Relaxed surfaces of ThCCl (C2/m)

Miller indices refer to the conventional cell with roughly a = 7.4 Å, b = 3.8 Å, c = 9.4 Å, beta = 94.5°. A slab's termination, or an adsorbate's site, needn't be the most stable one. Unless it was free, the lattice is the bulk crystal's, which may come from another functional.

A (001) slab (4 C, 4 Cl and 4 Th atoms), relaxed in r2SCAN+rVV10:
12
Lattice="3.7711 0 0 -1.8855 3.6831 0 0 0 31.5248" pbc="T T F"
Cl 0 1.488 7.795
Th 1.886 2.693 9.64
C 1.886 0.559 10.661
C 0 3.111 11.495
Th 0 0.977 12.517
Cl 1.886 2.189 14.353
Cl 0 0.758 17.172
Th 1.886 1.969 19.007
C 0 3.519 20.03
C 0 2.388 20.864
Th 0 0.254 21.885
Cl 1.886 1.459 23.73

A (110) slab (10 C, 10 Cl and 10 Th atoms), relaxed in r2SCAN+rVV10:
30
Lattice="4.1377 0 0 -0.6558 9.3631 0 0 0 33.5171" pbc="T T F"
Cl 2.775 1.8 6.985
Th 0.754 1.083 8.91
C 2.695 0.227 9.88
C 3.127 8.815 10.365
Cl 0.989 3.101 10.854
Th 0.928 7.826 11.267
Th 3.269 1.27 12.266
Cl 3.083 5.895 12.271
C 1.04 0.236 13.165
C 1.39 8.733 13.669
Cl 3.517 3.061 14.509
Th 3.308 7.695 14.575
Th 1.572 1.173 15.584
Cl 1.368 5.823 15.652
C 3.478 0.125 16.512
C -0.313 8.636 17.005
Cl 1.797 2.939 17.865
Th 1.593 7.589 17.933
Th 3.995 1.066 18.943
Cl -0.352 5.7 19.008
C 1.775 0.028 19.848
C 2.125 8.525 20.352
Cl 0.082 2.867 21.246
Th -0.104 7.492 21.251
Th 2.238 0.936 22.25
Cl 2.176 5.66 22.663
C -0.618 9.309 23.152
C 0.47 8.534 23.637
Th 2.411 7.679 24.607
Cl 0.39 6.961 26.533

A (111) slab (10 C, 10 Cl and 10 Th atoms), relaxed in r2SCAN+rVV10:
30
Lattice="4.1377 0 0 1.0627 10.0593 0 0 0 30.0934" pbc="T T F"
Cl 4.504 3.77 6.788
Th 2.484 2.359 8.293
C 0.284 1.178 8.835
C 1.372 0.279 8.993
Th 4.367 9.082 9.47
Cl 2.399 6.891 9.679
Cl 2.747 3.405 10.875
Th 0.848 1.237 11.442
C 3.82 9.993 11.891
C 4.827 9.007 12.044
Th 2.608 7.718 12.508
Cl 0.665 5.575 12.847
Cl 1.096 2.084 14.169
Th 4.349 10.001 14.483
C 2.121 8.697 14.97
C 3.125 7.725 15.123
Th 0.896 6.421 15.611
Cl 3.087 4.278 15.924
Cl 3.517 0.788 17.247
Th 2.638 8.704 17.586
C 4.556 7.415 18.049
C 1.426 6.429 18.203
Th 3.335 5.126 18.651
Cl 1.436 2.958 19.218
Cl 2.846 9.531 20.414
Th 0.879 7.34 20.624
C 2.81 6.083 21.1
C 3.899 5.185 21.259
Th 1.699 4.004 21.8
Cl 3.816 2.592 23.305

A (11-1) slab (10 C, 10 Cl and 10 Th atoms), relaxed in r2SCAN+rVV10:
30
Lattice="4.1377 0 0 1.7635 9.8327 0 0 0 34.8977" pbc="T T F"
Cl 1.063 1.963 7.583
Th 3.176 2.103 9.621
Cl 3.409 4.686 10.75
C 0.974 1.657 10.842
C 2.067 1.093 11.554
Th 1.545 3.462 12.693
Th 4.004 0.485 12.755
C 3.453 2.823 13.904
Cl 1.775 5.966 14.102
Cl 3.785 8.908 14.38
C 4.461 2.193 14.678
Th 3.991 4.563 15.83
Th 2.243 1.554 15.899
C 1.759 3.922 17.064
Cl 4.224 7.027 17.332
Cl 0.297 0.193 17.566
C 2.762 3.298 17.834
Th 2.279 5.666 18.999
Th 0.531 2.656 19.068
C 4.198 5.026 20.22
Cl 2.5 8.144 20.517
Cl 2.746 1.253 20.795
C 1.068 4.396 20.993
Th 4.655 6.735 22.142
Th 2.977 3.757 22.204
C 2.455 6.126 23.343
Cl 1.113 2.533 24.148
C 3.548 5.562 24.056
Th 1.346 5.116 25.277
Cl 3.459 5.256 27.315

A (11-2) slab (10 C, 10 Cl and 10 Th atoms), relaxed in r2SCAN+rVV10:
30
Lattice="4.1377 0 0 0.045 11.3239 0 0 0 34.3" pbc="T T F"
Cl 3.476 3.997 8.216
Th 1.452 4.77 10.107
Cl 1.681 7.562 10.45
C 3.387 4.712 11.408
C 0.343 4.381 12.25
Th 3.962 6.972 12.658
Cl 0.066 9.796 13.282
Th 2.279 4.137 13.576
C 1.73 6.707 14.006
C 2.738 6.324 14.93
Th 2.268 8.931 15.325
Cl 0.29 3.281 15.529
Cl 2.437 0.421 15.967
Th 0.519 6.083 16.282
C 0.041 8.692 16.69
C 1.044 8.323 17.61
Th 0.566 10.932 18.018
Cl 2.74 5.27 18.333
Cl 0.75 2.411 18.771
Th 2.954 8.085 18.975
C 2.484 10.691 19.37
C 3.493 10.308 20.294
Th 2.899 1.554 20.724
Cl 1.019 7.219 21.018
Th 1.261 10.043 21.642
C 0.696 1.31 22.05
C 1.791 0.979 22.892
Cl 3.541 9.453 23.85
Th 3.726 0.921 24.193
Cl 1.701 1.694 26.084

A (112) slab (10 C, 10 Cl and 10 Th atoms), relaxed in r2SCAN+rVV10:
30
Lattice="4.1377 0 0 -1.3566 11.7152 0 0 0 26.5791" pbc="T T F"
Cl -0.322 8.523 6.661
Cl 0.644 1.201 7.79
Th 1.792 6.883 7.894
C 0.68 4.7 8.044
C -0.413 5.601 8.146
Th 2.611 3.358 8.172
Cl 1.685 10.779 10.417
C 3.064 2.598 10.627
Th 0.843 1.232 10.719
Th 0.149 4.966 10.661
Cl 2.047 7.193 10.664
C 2.056 3.588 10.755
Cl -0.04 8.691 13.054
C 1.36 0.519 13.225
Th 2.587 2.884 13.245
Th 1.913 10.851 13.334
C 0.358 1.5 13.354
Cl 0.402 5.044 13.525
C 2.444 10.148 15.824
Th 0.875 0.788 15.86
Cl 2.453 6.542 15.915
Th 0.212 8.769 15.918
C 1.436 11.137 15.952
Cl 2.815 2.956 16.162
C 0.775 8.134 18.433
Th 1.889 10.377 18.407
C -0.318 9.035 18.535
Th 2.708 6.852 18.685
Cl 1.075 0.819 18.789
Cl 0.684 5.212 19.918

A (221) slab (14 C, 14 Cl and 14 Th atoms), relaxed in r2SCAN+rVV10 with the first 18 atoms held:
42
Lattice="4.1377 0 0 0.4069 19.1427 0 0 0 28.6978" pbc="T T F"
Th 1.951 17.125 11.968
C 2.123 9.334 12.547
Cl 1.091 2.637 12.732
Cl 4.154 15.093 12.684
C 3.122 8.396 12.869
Th 3.294 0.605 13.449
Th 0.889 7.2 13.608
C 1.467 18.552 14.188
Cl 3.091 5.168 14.325
Cl 0.436 11.855 14.373
C 2.467 17.614 14.51
Th 2.638 9.824 15.089
Th 4.37 16.418 15.249
C 0.405 8.628 15.829
Cl 3.511 1.931 16.014
Cl 2.436 14.386 15.965
C 1.404 7.69 16.15
Th 1.983 19.042 16.73
Cl 3.85 11.832 6.678
Th 1.828 10.891 8.507
Cl 2.787 2.396 8.659
C 3.759 9.902 9.345
C 0.719 9.041 9.643
Th 0.775 1.137 10.291
Th 2.651 7.91 10.367
Cl 2.052 12.567 10.768
C 2.695 0.012 10.953
Cl 0.68 5.814 11.005
C 4.18 18.287 11.24
Th 4.347 10.505 11.838
Th 3.318 6.518 16.86
C 3.892 17.879 17.458
Cl 2.847 11.21 17.692
C 0.832 17.011 17.745
Cl 1.474 4.457 17.93
Th 0.876 9.114 18.331
Th 2.752 15.887 18.406
C 2.808 7.983 19.054
C 3.906 7.122 19.353
Cl 0.74 14.628 20.039
Th 1.699 6.132 20.191
Cl 3.815 5.191 22.02

A (310) slab (12 C, 12 Cl and 12 Th atoms), relaxed in r2SCAN+rVV10 with the first 14 atoms held:
36
Lattice="6.75 0 0 -0.402 9.3774 0 0 0 27.608" pbc="T T F"
C 1.274 0.523 11.585
Th 3.697 1.516 11.916
Cl 5.936 3.349 12.021
Cl 3.572 6.164 12.032
Th 5.812 7.997 12.136
C 1.484 8.99 12.468
C 4.864 0.387 13.638
Th 0.536 1.381 13.97
Cl 2.776 3.214 14.074
Cl 0.412 6.028 14.085
Th 2.651 7.861 14.19
C 5.074 8.855 14.521
C 1.703 0.252 15.692
Th 4.126 1.245 16.023
Cl 5.57 3.097 7.519
Th 3.121 1.525 7.853
Cl 3.354 6.497 7.969
Th 5.587 8.246 8.2
C 1.26 0.109 8.386
C 4.405 0.534 9.373
Cl 2.415 3.415 9.806
Th 0.052 1.632 9.922
Cl -0.024 6.283 9.915
Th 2.214 8.179 10.075
C 4.647 9.077 10.356
Cl 6.291 3.154 16.065
Th 6.272 7.758 16.22
Cl 3.96 6.037 16.419
C 1.985 8.85 16.657
Th 0.929 1.318 17.789
Cl 0.879 5.65 17.912
C 4.881 9.231 17.983
Cl 3.18 2.881 18.225
Th 2.696 7.735 18.383
C 5.908 8.796 18.75
C 0.416 8.607 19.099

A (20-1) slab (10 C, 10 Cl and 10 Th atoms), relaxed in r2SCAN+rVV10:
30
Lattice="3.7711 0 0 1.8855 9.81 0 0 0 31.886" pbc="T T F"
Cl 3.771 4.75 7.63
C 3.771 1.223 8.157
Th 1.886 2.794 8.481
Th 3.771 9.426 9.447
C 3.771 1.367 9.585
Cl 1.886 7.268 9.916
Cl 1.886 3.825 11.248
C 3.771 9.613 11.766
Th 3.771 1.694 11.919
Th 1.886 8.18 12.924
C 1.886 0.258 13.109
Cl 3.771 6.056 13.504
Cl 3.771 2.683 14.836
C 1.886 8.466 15.28
Th 1.886 0.563 15.439
Th 3.771 7.035 16.447
C 1.886 8.942 16.606
Cl 1.886 4.914 17.05
Cl 1.886 1.541 18.382
C 3.771 7.339 18.777
Th 1.886 9.227 18.962
Th 1.886 5.903 19.967
C 3.771 7.795 20.12
Cl 3.771 3.773 20.638
Cl 3.771 0.329 21.97
C 1.886 6.231 22.301
Th 3.771 7.982 22.439
Th 3.771 4.804 23.405
C 1.886 6.374 23.729
Cl 1.886 2.847 24.256

A (100) slab (10 C, 10 Cl and 10 Th atoms), relaxed in r2SCAN+rVV10:
30
Lattice="3.7711 0 0 0 9.386 0 0 0 35.1901" pbc="T T F"
Cl 0 2.46 7.726
Th 1.886 0.942 9.206
C 0 8.757 9.531
C 0 0.075 10.782
Cl 1.886 3.001 11.333
Th 1.886 7.794 11.34
Cl 0 5.997 12.619
Th 0 1.294 12.796
C 1.886 8.88 13.399
C 1.886 0.442 14.453
Th 0 8.015 15.022
Cl 0 3.352 15.101
Cl 1.886 6.288 16.378
Th 1.886 1.631 16.481
C 0 9.198 17.077
C 0 0.766 18.113
Th 1.886 8.333 18.709
Cl 1.886 3.676 18.812
Cl 0 6.612 20.09
Th 0 1.949 20.168
C 1.886 0.136 20.737
C 1.886 1.084 21.791
Th 0 8.67 22.394
Cl 0 3.967 22.571
Th 1.886 2.171 23.85
Cl 1.886 6.963 23.857
C 0 0.503 24.408
C 0 1.208 25.659
Th 1.886 9.022 25.984
Cl 0 7.504 27.464
